Relaxed surfaces of Nb7O8 (Cmmm)

Miller indices refer to the conventional cell with roughly a = 4.2 Å, b = 21.2 Å, c = 4.2 Å. A slab's termination, or an adsorbate's site, needn't be the most stable one. Unless it was free, the lattice is the bulk crystal's, which may come from another functional.

A (010) slab (Nb7O8), relaxed in RPBE:
15
Lattice="4.2023 0 0 0 4.2568 0 0 0 23.3533" pbc="T T F"
O 0 0 7.449
O 2.101 2.128 7.445
Nb 0 2.128 7.549
Nb 0 0 9.491
Nb 2.101 2.128 9.496
O 2.101 0 9.604
O 0 0 11.677
Nb 0 2.128 11.677
O 2.101 2.128 11.677
O 2.101 0 13.749
Nb 0 0 13.863
Nb 2.101 2.128 13.857
Nb 0 2.128 15.804
O 0 0 15.904
O 2.101 2.128 15.908

A (010) slab with H added as an adsorbate (HNb28O32), relaxed in RPBE with the first 36 atoms held:
61
Lattice="0 8.5136 0 -8.4047 -4.2568 0 0 0 23.3533" pbc="T T F"
O -6.303 -2.128 6.195
O -4.202 0 6.199
O 0 0 6.199
O -6.303 2.128 6.195
O -2.101 2.128 6.195
O -4.202 4.257 6.199
O 0 4.257 6.199
O -2.101 6.385 6.195
Nb -4.202 -2.128 6.299
Nb -4.202 2.128 6.299
Nb 0 2.128 6.299
Nb 0 6.385 6.299
Nb -6.303 -2.128 8.246
Nb -4.202 0 8.241
Nb 0 0 8.241
Nb -6.303 2.128 8.246
Nb -2.101 2.128 8.246
Nb -4.202 4.257 8.241
Nb 0 4.257 8.241
Nb -2.101 6.385 8.246
O -6.303 0 8.354
O -2.101 0 8.354
O -6.303 4.257 8.354
O -2.101 4.257 8.354
O -6.303 -2.128 10.427
Nb -4.202 -2.128 10.427
O -4.202 0 10.427
O 0 0 10.427
O -6.303 2.128 10.427
Nb -4.202 2.128 10.427
O -2.101 2.128 10.427
Nb 0 2.128 10.427
O -4.202 4.257 10.427
O 0 4.257 10.427
O -2.101 6.385 10.427
Nb 0 6.385 10.427
O -6.303 0 12.495
O -2.102 0.001 12.495
O -6.303 4.258 12.495
O -2.102 4.257 12.495
Nb -6.289 -2.128 12.596
Nb -4.202 0.001 12.624
Nb -6.307 2.129 12.622
Nb -2.115 2.129 12.596
Nb -4.202 4.258 12.624
Nb 0 4.274 12.607
Nb -2.097 6.386 12.622
Nb 0 8.501 12.607
Nb -4.224 -2.128 14.576
Nb -4.181 2.129 14.576
O 0 4.271 14.644
Nb 0 6.385 14.582
O 0 8.501 14.644
O -6.291 -2.127 14.653
O -4.202 0.001 14.658
O -6.302 2.13 14.661
O -2.113 2.129 14.653
Nb 0 2.128 14.651
O -4.202 4.258 14.658
O -2.102 6.386 14.661
H 0 2.123 16.465
